Relaxed surfaces of Sc2Ni3P4 (Cmce)

Miller indices refer to the conventional cell with roughly a = 5.3 Å, b = 13.6 Å, c = 7.0 Å. A slab's termination, or an adsorbate's site, needn't be the most stable one. Unless it was free, the lattice is the bulk crystal's, which may come from another functional.

A (131) slab (24 Ni, 32 P and 16 Sc atoms), relaxed in r2SCAN with the first 26 atoms held:
72
Lattice="8.4734 0 0 -3.7233 9.2923 0 0 0 26.9909" pbc="T T F"
P 1.048 2.204 11.51
Ni 4.215 8.44 11.546
Sc 0.978 5.012 11.734
Ni -1.07 2.713 11.959
Ni 3.167 2.713 11.959
Sc 5.355 0.413 12.184
P 5.285 3.221 12.408
Ni -1.605 6.278 12.371
Sc -1.675 9.23 12.722
P 7.938 0.848 13.046
Ni 2.632 7.084 13.083
P 0.261 7.4 13.102
P 5.002 7.142 13.394
P 2.914 4.863 13.597
P 3.702 1.865 13.944
P -0.818 4.605 13.889
Ni 5.285 4.921 13.908
Sc 1.118 2.775 14.268
Ni 1.048 5.727 14.619
P 2.632 8.784 14.583
Sc 6.285 2.3 14.807
Ni 0 0 15.032
Ni 4.237 0 15.032
Sc -1.535 6.993 15.257
Ni 3.702 3.565 15.445
P 2.118 0.509 15.481
P 4.671 1.084 7.651
P 0.672 0.838 7.797
P 1.499 7.437 7.764
Ni 6.883 1.188 8.006
Sc -0.985 8.414 8.186
P 4.244 5.107 8.454
Ni 2.72 1.721 8.624
Sc 4.05 7.797 8.72
P 0.006 6.094 8.98
Ni -2.26 5.837 9.091
Sc 0.134 3.173 9.165
Ni 2.166 5.667 9.191
Ni 1.581 9.007 9.429
Sc 5.19 2.78 9.693
P 2.703 3.645 9.816
Ni 0.987 0.53 10.055
P 7.166 0.937 10.113
P 3.433 0.583 10.39
P -2.395 7.616 10.496
P -1.542 4.599 10.81
P 2.311 7.309 10.83
Ni -0.054 7.613 10.815
Sc 4.281 5.504 11.258
Sc 3.636 6.501 15.733
Ni -0.503 4.392 16.176
P 5.605 4.696 16.161
P 0.985 7.406 16.181
P 1.838 4.389 16.495
P -0.266 2.13 16.601
P 4.474 1.775 16.878
Ni 2.179 2.182 16.936
P -3.26 8.36 17.175
Sc 2.727 9.225 17.298
Ni 6.336 2.998 17.562
Ni 5.751 6.338 17.8
Sc -0.69 8.832 17.826
Ni 1.703 6.168 17.9
P -0.562 5.911 18.011
Sc 3.867 4.208 18.271
Ni 0.447 0.992 18.367
P 3.673 6.898 18.537
Sc 0.429 3.591 18.805
Ni 4.757 1.524 18.985
P 2.495 1.875 19.193
P 6.418 4.568 19.227
P 6.969 1.629 19.34
